Relaxed structures: amorphous Al63Hf15Zr15Y7 oxynitride with 40% N

A learned potential made each cell by melting and quenching, and DFT then relaxed it at 0 K.

A cell of the glass, with its volume free (Al25Hf6N22O33Y3Zr6), relaxed in r2SCAN+rVV10:
95
Lattice="10.5132 0 0 0 10.5132 0 0 0 10.5132" pbc="T T T"
Zr 6.531 2.411 0.019
O 8.57 3.802 0.142
O 1.333 7.121 0.168
N 8.469 8.976 0.203
O 8.923 6.469 0.369
Al 4.639 5.18 0.744
N 6.261 6.126 0.745
O 4.916 3.445 0.795
O 2.274 2.185 0.86
Al 1.505 5.437 0.953
N 5.83 8.916 1.065
O 0.006 0.605 1.211
Hf 8.657 0.208 1.258
Hf 7.468 7.817 1.547
N 2.996 10.167 1.472
Al 3.49 3.054 1.824
Zr 8.824 4.941 1.818
Al 1.561 0.835 1.92
N 7.025 1.466 1.948
N 3.098 4.915 1.855
Hf 5.161 0.191 2.048
O 0.209 5.566 2.16
O 9.534 3.265 2.723
O 8.097 9.429 2.849
Al 2.762 9.043 2.932
O 8.325 6.604 3.037
Al 7.956 2.481 3.112
O 2.532 7.35 3.122
N 4.209 1.942 3.164
O 7.205 4.079 3.195
O 1.434 2.06 3.351
Al 3.269 5.782 3.496
O 4.289 9.707 3.742
N 1.421 9.995 3.796
Al 10.441 2.549 4.026
Y 0.273 6.752 3.99
O 9.049 1.341 4.086
N 4.91 5.468 4.369
Al 8.242 10.28 4.367
Zr 2.866 0.999 4.508
O 1.883 5.316 4.58
Hf 7.24 5.747 4.581
Y 5.192 3.252 4.77
O 6.742 0.399 5.027
Al 0.448 9.586 5.301
O 9.253 5.89 5.357
O 9.176 9.272 5.464
O 0.96 7.957 5.745
Y 5.146 9.251 5.744
N 3.023 2.754 5.834
N 0.053 3.332 5.751
N 6.537 7.308 5.806
Al 1.801 4.148 5.879
N 7.298 4.191 5.968
Al 4.946 6.288 6.019
O 3.609 0.125 6.278
O 3.762 7.527 6.325
Al 9.103 4.452 6.386
O 0.876 0.379 6.481
Al 7.064 0.963 6.733
Al 2.107 7.202 6.776
Al 10.46 1.903 6.902
O 8.759 1.366 7.118
N 5.699 2.136 7.07
Hf 7.862 8.165 7.118
O 4.834 4.96 7.209
O 2.109 5.439 7.232
Al 6.249 3.825 7.416
Hf 3.749 1.74 7.491
N 6.753 9.84 7.497
Al 1.358 10.042 8.109
O 9.123 4.577 8.151
O 9.138 7.095 8.289
O 1.83 8.195 8.253
Al 3.457 4.948 8.37
N 0.135 2.193 8.748
N 10.194 9.764 8.726
Al 9.342 0.834 8.816
O 3.09 3.283 8.758
N 6.62 7.523 8.848
N 2.52 0.658 8.947
O 6.516 4.056 9.109
Zr 7.646 5.812 9.408
Al 9.943 3.738 9.456
Zr 6.611 9.798 9.622
Al 1.792 2.378 9.667
Al 2.711 7.533 9.667
O 4.01 8.724 9.708
N 3.851 6.091 9.756
Zr 10.088 8.049 9.754
N 7.917 0.958 9.894
Al 5.285 7.414 10.148
O 0.923 4.28 10.233
Al 3.552 10.403 10.241
N 5.195 0.786 10.372

A cell of the glass, with its volume free (Al25Hf6N22O33Y3Zr6), relaxed in r2SCAN+rVV10:
95
Lattice="10.4747 0 0 0 10.4747 0 0 0 10.4747" pbc="T T T"
N 4.822 10.422 0.105
N 1.262 6.653 0.304
O 9.777 0.816 0.401
O 4.595 7.156 0.489
N 3.545 2.26 0.849
Al 5.015 5.411 0.771
O 3.333 4.875 0.897
O 7.499 6.77 0.905
N 0.711 3.211 1.061
N 6.807 2.109 1.256
Al 7.936 5.062 1.433
O 7.085 9.227 1.387
Al 0.564 1.399 1.562
O 1.622 10.383 1.552
O 9.726 5.569 1.692
Zr 3.638 0.578 1.855
Y 8.196 0.584 1.929
O 6.205 4.844 1.91
Al 0.411 6.932 1.906
N 9.847 8.533 1.909
Al 8.099 7.937 2.133
Hf 2.583 3.627 2.325
Al 10.098 3.961 2.412
O 8.365 3.78 2.649
Hf 6.345 3.062 3.022
O 5.066 1.113 3.235
N 10.098 1.241 3.17
N 2.359 1.726 3.413
Zr 0.787 9.431 3.382
N 1.276 7.22 3.486
N 4.276 3.733 3.619
N 0.906 4.124 3.679
O 4.431 7.088 3.915
N 7.582 7.515 3.867
O 7.447 1.298 3.973
Al 0.796 2.313 4.196
Al 3.924 2.027 4.283
Al 2.786 7.609 4.428
Al 5.912 7.798 4.619
O 6.603 4.28 4.757
N 2.567 9.426 4.757
Al 9.049 0.895 4.876
Al 0.921 5.584 4.882
Hf 4.566 5.197 5.049
Al 8.969 8.067 4.983
N 9.9 9.65 4.98
Al 6.292 0.623 5.26
N 9.789 6.381 5.501
O 2.608 6.248 5.62
N 5.734 9.312 5.648
O 10.293 1.973 5.699
Zr 7.727 5.647 5.657
N 4.631 1.372 5.826
Al 4.003 9.998 5.814
N 5.897 6.559 6.126
O 7.766 0.791 6.254
O 1.216 4.378 6.278
O 8.182 7.956 6.653
Y 1.048 10.322 6.668
N 4.046 4.285 6.82
O 2.05 1.917 6.865
Al 3.743 2.464 7.043
Al 0.604 2.969 7.032
Al 6.532 8.317 7.244
Al 2.357 5.243 7.446
O 3.306 9.869 7.4
O 7.624 4.827 7.548
Hf 10.042 7.223 7.488
O 0.822 8.601 7.849
Al 7.825 0.5 7.955
Zr 5.3 5.523 8.11
O 0.713 5.82 8.19
O 9.499 0.18 8.265
N 10.025 3.083 8.541
O 3.433 6.35 8.542
O 6.662 9.748 8.49
O 4.027 2.032 8.738
O 7.353 2.065 8.747
Al 8.283 3.606 8.653
N 6.378 7.221 8.829
O 2.154 4.053 8.991
Hf 3.207 0.102 9.187
O 1.324 0.634 9.235
Al 10.225 1.426 9.284
O 9.245 7.465 9.314
Al 7.855 6.51 9.649
N 5.292 4.225 9.754
Al 3.505 3.534 9.952
Zr 0.501 4.817 10.028
O 2.655 8.814 9.952
Zr 5.767 1.971 10.125
O 8.367 4.771 10.073
Al 2.927 7.091 10.128
Y 0.395 9.006 10.16
Hf 5.903 8.692 10.35

A cell of the glass, with its volume free (Al27Hf6N24O35Y3Zr7), relaxed in r2SCAN+rVV10:
102
Lattice="10.6633 0 0 0 10.6633 0 0 0 10.6633" pbc="T T T"
N 7.799 1.231 0.064
Zr 2.918 2.548 0.126
O 9.424 4.869 0.191
O 3.485 6.871 0.15
Al 4.856 5.664 0.567
Al 1.707 6.94 0.644
O 6.237 7.14 0.607
N 10.179 2.329 0.781
Al 0.336 4.076 0.789
O 4.993 1.281 0.967
O 8.983 7.338 1.317
O 2.364 0.698 1.367
Al 6.053 8.84 1.478
Al 10.086 9.039 1.537
N 0.981 5.599 1.709
N 1.095 8.249 1.853
O 4.248 9.233 1.908
Al 3.964 0.316 1.998
O 1.886 3.237 1.989
Zr 8.251 1.084 2.062
O 7.559 3.179 2.115
Al 7.203 6.505 2.083
O 7.264 9.942 2.214
Zr 0.747 1.502 2.267
O 10.039 10.662 2.258
N 5.574 5.331 2.356
Al 2.691 8.464 2.703
Zr 5.564 3.397 2.935
Hf 10.295 6.638 3.015
O 6.326 7.763 3.087
O 8.371 5.767 3.179
Hf 2.145 4.867 3.292
O 9.657 2.152 3.371
O 9.56 8.57 3.386
N 3.222 6.859 3.461
O 4.007 0.828 3.64
Al 5.028 6.589 3.712
Hf 8.78 3.893 3.859
O 7.303 1.02 4.025
O 3.78 3.667 3.977
N 0.041 4.731 4.004
O 2.018 9.522 4.262
O 1.201 1.539 4.387
Y 7.666 9.473 4.357
Al 0.148 9.062 4.584
Al 2.656 0.555 4.698
N 6.62 3.698 4.669
Al 10.153 1.503 4.995
N 0.404 7.287 5.104
Al 7.273 2.099 5.369
N 9.861 10.411 5.424
O 2.244 5.112 5.462
Al 0.493 5.492 5.595
N 5.311 6.442 5.591
Y 2.669 7.568 5.674
N 9.001 2.765 5.765
O 5.926 9.457 5.83
Zr 3.403 3.414 6.05
O 7.954 7.85 6.036
Al 6.31 4.873 6.051
N 3.204 1.258 6.319
Al 6.238 7.845 6.496
O 6.418 1.483 6.732
O 7.81 5.189 6.902
Hf 4.826 0.065 6.972
O 3.512 9.198 6.951
Al 9.09 3.926 7.235
N 10.374 5.277 7.208
Al 9.839 10.309 7.235
O 1.852 3.282 7.295
N 4.916 4.258 7.312
Hf 9.253 7.04 7.281
Al 4.551 6.088 7.388
O 10.454 8.691 7.7
Al 1.96 1.556 7.751
N 2.933 6.746 7.781
O 0.366 0.8 8.024
Al 7.467 1.58 8.186
N 5.648 7.342 8.194
N 8.347 10.625 8.296
Y 1.525 5.216 8.573
N 8.776 2.823 8.68
Zr 3.7 8.396 8.9
O 4.974 10.39 8.887
O 2.954 1.552 9.149
Al 5.308 3.797 9.137
O 6.066 2.182 9.207
N 8.397 7.4 9.175
Al 0.479 8.699 9.386
Al 6.745 6.701 9.491
O 2.103 9.26 9.542
Al 8.169 9.297 9.628
Hf 9.759 1.091 9.801
N 0.554 6.908 9.846
N 6.566 4.932 9.944
O 1.356 3.705 10.077
Al 5.985 0.61 10.253
Al 9.53 6.596 10.438
N 9.871 9.649 10.407
Zr 7.951 3.468 10.518
O 6.579 9.513 10.512
N 4.148 4.082 10.555

A cell of the glass, with its volume free (Al27Hf7N23O35Y2Zr6), relaxed in r2SCAN+rVV10:
100
Lattice="10.6005 0 0 0 10.6005 0 0 0 10.6005" pbc="T T T"
Al 3.398 1.953 0.042
Al 8.798 1.755 0.093
N 5.423 4.75 0.306
Hf 7.193 9.112 0.298
O 10.546 2.721 0.386
N 8.666 5.223 0.592
Al 4.795 6.471 0.758
Hf 9.777 7.105 0.917
Hf 0.569 10.596 0.888
O 3.11 3.376 1.047
N 1.311 8.586 1.07
O 0.665 5.262 1.193
Al 6.343 1.286 1.384
O 7.906 2.322 1.578
O 7.917 7.756 1.637
N 6.483 10.112 2.036
Al 8.289 4.022 2.129
N 9.445 10.495 2.085
Zr 1.386 3.568 2.184
N 1.163 1.406 2.377
Zr 5.007 4.124 2.355
N 4.657 6.295 2.518
O 5.19 1.973 2.568
O 10.292 7.538 2.832
Al 1.39 8.083 2.824
N 6.834 4.537 3.058
Al 7.995 9.969 3.114
N 9.818 3.585 3.154
Hf 9.782 1.519 3.353
Y 6.895 6.733 3.42
Y 4.801 10.274 3.512
N 2.721 3.924 3.739
O 2.121 9.545 3.671
Al 1.839 0.683 3.895
Al 4.011 6.833 4.122
O 8.047 0.831 4.27
N 2.162 7.083 4.255
O 7.997 8.643 4.301
O 5.072 8.23 4.401
Al 9.597 7.779 4.457
N 3.39 1.042 4.693
Al 3.712 2.801 4.832
Al 9.407 4.357 4.781
N 9.184 6.108 4.948
O 0.522 1.311 4.956
Zr 2.05 5.219 5.282
Al 1.779 8.647 5.293
O 0.088 8.786 5.3
O 5.369 2.924 5.473
N 4.121 5.583 5.513
N 6.702 6.489 5.727
N 5.725 10.46 5.74
O 8.093 3.432 5.757
Zr 6.984 1.481 5.927
O 0.227 3.93 5.9
Al 3.962 0.176 6.196
Zr 6.351 8.422 6.218
Al 1.106 2.398 6.252
Hf 6.186 4.67 6.338
O 2.764 3.169 6.377
O 2.776 9.465 6.488
Al 8.439 6.438 6.637
O 8.481 1.149 7.328
Al 3.959 6.131 7.253
O 8.088 8.2 7.285
O 2.182 6.042 7.366
O 10.007 6.657 7.508
O 4.854 7.646 7.599
O 3.592 1.028 7.674
Al 4.11 2.81 7.685
Zr 9.127 3.354 7.732
N 0.617 1.652 7.81
O 5.885 2.083 7.834
N 7.816 5.057 7.807
N 4.815 4.665 8.05
Al 9.888 0.418 8.158
N 0.233 9.474 8.164
Al 0.702 5.84 8.301
Al 9.612 8.176 8.331
Hf 2.005 10.354 8.349
N 0.251 4.185 8.87
O 5.916 9.816 8.956
Al 4.75 8.538 9.094
Al 6.119 0.964 9.176
O 3.067 3.137 9.205
O 3.036 8.816 9.349
Al 1.114 2.515 9.368
N 8.172 2.987 9.472
Hf 7.202 4.691 9.728
O 0.584 6.908 9.717
Al 3.965 4.624 9.759
O 9.821 0.531 9.953
O 8.868 8.256 9.977
N 2.001 0.916 10.157
O 3.313 6.289 10.279
Al 2.066 7.641 10.31
O 7.364 0.603 10.427
O 5.565 7.836 10.529
O 5.084 1.494 10.55
Al 10.23 4.429 10.579

A cell of the glass, with its volume free (Al25Hf6N22O33Y3Zr6), relaxed in r2SCAN+rVV10:
95
Lattice="10.4727 0 0 0 10.4727 0 0 0 10.4727" pbc="T T T"
N 9.329 0.312 0.161
N 6.863 6.634 0.222
N 9.431 7.734 0.171
Al 2.884 4.821 0.276
N 9.12 4.942 0.427
Al 7.498 0.558 0.464
N 3.39 0.74 0.599
N 3.912 6.269 0.757
N 6.655 9.432 0.773
N 0.59 2.367 0.895
N 1.252 5.418 0.973
Hf 0.241 9.096 1.043
O 2.286 8.523 1.152
O 3.505 3.466 1.32
Al 8.521 6.547 1.254
Al 10.436 4.069 1.442
Al 2.283 2.134 1.53
Al 9.698 1.421 1.813
Al 6.415 2.409 1.837
Al 2.187 6.878 1.836
N 6.693 4.172 1.956
O 7.888 1.356 2.14
Al 4.031 0.459 2.317
Al 5.993 8.86 2.368
Y 4.888 5.389 2.515
O 0.637 7.688 2.644
O 10.293 10.381 2.655
O 4.341 9.331 2.844
N 5.447 1.427 3.012
N 9.45 3.585 2.957
N 8.512 6.48 3.066
N 2.754 1.477 3.156
Al 7.961 4.68 3.172
O 5.706 7.289 3.229
O 2.964 6.402 3.424
O 7.104 9.316 3.707
Al 10.09 7.008 3.88
Al 4.212 2.216 4.132
Hf 7.141 0.74 4.321
O 4.2 4.023 4.346
Al 10.1 10.008 4.422
O 6.755 5.22 4.497
Al 10.138 3.811 4.605
O 0.374 5.569 4.608
Hf 7.272 7.369 4.596
Al 1.841 1.423 4.696
Y 3.812 8.172 4.706
O 1.227 3.073 4.764
N 9.04 0.962 4.935
Zr 2.303 5.09 4.992
N 9.393 8.332 5.049
O 6.189 2.46 5.218
O 1.183 10.361 5.196
Al 5.704 4.146 5.328
O 3.432 1.586 5.641
O 5.656 8.196 5.853
O 9.098 3.866 5.968
N 2.977 6.615 6.225
O 6.606 0.198 6.305
O 7.682 6.766 6.565
Al 9.385 1.262 6.661
O 2.462 4.049 6.751
O 3.487 9.516 6.793
N 5.569 4.225 7.117
Zr 8.981 8.339 7.116
Al 3.355 0.783 7.182
Hf 6.32 2.104 7.241
O 0.138 2.241 7.549
Al 6.728 5.645 7.549
Zr 5.533 9.315 7.549
O 9.754 10.235 7.596
Al 9.274 3.709 7.676
Y 1.934 8.151 7.742
O 8.21 2.108 7.786
Zr 3.673 5.338 7.817
O 10.366 7.287 7.937
Al 1.656 3.232 8.104
N 4.921 0.942 8.165
O 2.286 1.502 8.389
O 7.963 4.731 8.418
O 5.399 6.504 8.437
O 7.349 8.767 8.471
O 0.238 4.387 8.561
O 2.175 6.412 8.972
Hf 0.241 0.741 9.203
N 3.147 3.832 9.222
O 4.283 8.668 9.412
N 1.315 9.585 9.586
Hf 0.187 6.059 9.694
Zr 4.284 2.107 9.833
Al 5.076 7.128 10.128
Al 7.655 8.322 10.192
N 6.386 2.18 10.428
Zr 7.246 4.515 10.41
Al 3.008 9.527 10.373

A cell of the glass, with its volume free (Al25Hf6N22O33Y3Zr6), relaxed in r2SCAN+rVV10:
95
Lattice="10.4385 0 0 0 10.4385 0 0 0 10.4385" pbc="T T T"
Al 1.284 2.609 0.197
O 7.057 4.785 0.291
Y 7.331 9.525 0.251
O 6.151 1.053 0.484
N 8.347 7.556 0.755
Al 3.103 4.993 0.899
O 0.44 8.339 0.923
O 1.529 4.18 1.026
O 3.036 8.709 0.999
N 0.937 1.21 1.33
O 4.225 3.739 1.296
Zr 4.595 7.459 1.318
O 3.72 0.8 1.542
Al 9.622 0.89 1.532
Al 7.639 6.023 1.484
N 9.25 4.935 1.575
Al 5.422 0.668 2.061
N 2.771 6.371 2.165
Al 1.736 8.17 2.209
Al 9.335 8.189 2.242
N 5.932 9.367 2.266
O 9.034 9.926 2.408
O 8.656 2.007 2.49
N 6.124 6.527 2.51
Al 2.214 0.748 2.645
Hf 0.69 5.347 2.651
Al 8.77 3.687 2.837
Al 4.265 3.143 2.887
N 0.252 7.247 3.214
O 5.532 1.911 3.311
N 2.137 9.524 3.376
N 2.963 2.137 3.812
O 8.234 7.823 3.763
O 7.528 4.294 3.9
O 4.611 4.556 3.921
Al 6.174 5.363 3.902
Al 3.384 5.893 3.869
O 10.149 4.012 3.967
Hf 6.238 8.5 4.015
O 1.966 4.952 4.299
Y 8.692 0.665 4.383
O 0.416 1.268 4.615
N 4.193 7.383 4.608
Al 9.776 7.751 4.708
Al 3.243 9.058 4.699
Al 4.48 1.442 4.766
Zr 1.433 3.013 4.931
N 4.743 10.087 4.991
O 9.999 9.408 5.281
O 6.416 5.877 5.636
N 7.32 9.672 5.698
O 8.6 2.44 5.803
Y 8.724 4.792 5.816
Al 0.82 0.119 5.94
Al 4.83 6.704 6.229
O 2.181 9.382 6.205
N 4.994 2.111 6.403
N 9.509 7.033 6.384
N 1.798 2.237 6.804
Hf 5.699 10.238 6.814
O 0.342 4.654 6.863
Zr 5.821 4.03 7.011
N 4.132 5.157 6.951
Zr 8.821 8.963 7.103
N 4.614 8.25 7.333
N 10.109 0.354 7.46
Al 0.306 6.33 7.526
Al 2.774 8.467 7.595
Zr 8.741 2.041 7.72
O 1.987 6.858 7.847
Al 0.968 3.437 7.949
Hf 3.508 2.326 7.972
N 8.007 4.025 7.962
O 7.092 1.08 8.218
Al 3.187 5.598 8.442
O 7.165 8.854 8.389
O 6.251 6.098 8.552
O 4.629 0.623 8.654
Al 5.792 7.76 8.651
O 2.374 4.046 8.818
O 9.984 8.622 8.848
N 5.205 3.352 8.913
O 2.233 9.42 8.967
O 10.124 6.024 9.223
Zr 0.423 0.03 9.35
N 10.27 2.863 9.324
Al 5.932 1.746 9.357
O 2.348 1.486 9.581
Hf 8.943 4.476 9.778
Al 5.593 4.951 9.777
N 4.046 5.985 10.091
O 5.231 8.655 10.116
Al 9.872 7.519 10.185
O 9.093 0.413 10.325
Hf 3.598 10.199 10.256
